Monoclinic Sn6AsP2Se6 from first principles

Sn6AsP2Se6 was modelled from Ti2PSe2 (R-3m; itself a constructed crystal) by replacing Ti by Sn, then replacing 33.3% of the P by As in an ordered pattern.

The geometry is from rev-vdW-DF2 (VASP, 450 eV cutoff) under symmetry constraints. Values from r2SCAN+D3(BJ) (VASP) follow a separate relaxation.

Computing times, on virtual CPUs of a shared AMD EPYC server
Method | k-points | One run
rev-vdW-DF2 (VASP) | 5×5×3 | 2.8 min on 8 CPUs
r2SCAN+D3(BJ) (VASP) | 5×5×3 | 2.3 min on 12 CPUs
OFR2 (VASP) | 5×5×3 | 2.5 min on 6 CPUs
One run is the wall time to compute the 15-atom cell from scratch, at fixed geometry with those k-points, plus any analysis of its bands, orbitals and charges, which differs between methods.

The formation energy's elemental references include orthorhombic P. The density of states is a broadened average over interpolated bands, and can be 20% or more from the value at the Fermi level itself.

Property | Method and value
Formation energy (eV/atom) | rev-vdW-DF2 gives −0.244, r2SCAN+D3(BJ) gives −0.295
Volume per atom (Å³) | rev-vdW-DF2 gives 24.86, r2SCAN+D3(BJ) gives 24.65
Density of states within 0.4 eV of E_F (states/eV per atom) | rev-vdW-DF2 gives 0.28, r2SCAN+D3(BJ) gives 0.23

It has no band gap in rev-vdW-DF2, and the states at the Fermi level are mainly Se p and Sn s.

{"space_group": "C2/m (No. 12)", "abc_angstrom": [6.818, 11.806, 9.541], "angles": [90, 103.78, 90], "sites": [["As", "2a", 0, 0, 0], ["P", "4g", 0, 0.3334, 0], ["Sn", "4i", 0.3989, 0, 0.1785], ["Sn", "8j", 0.3897, 0.3302, 0.1783], ["Se", "8j", 0.2817, 0.1662, 0.3467], ["Se", "4i", 0.2169, 0, 0.6533]]}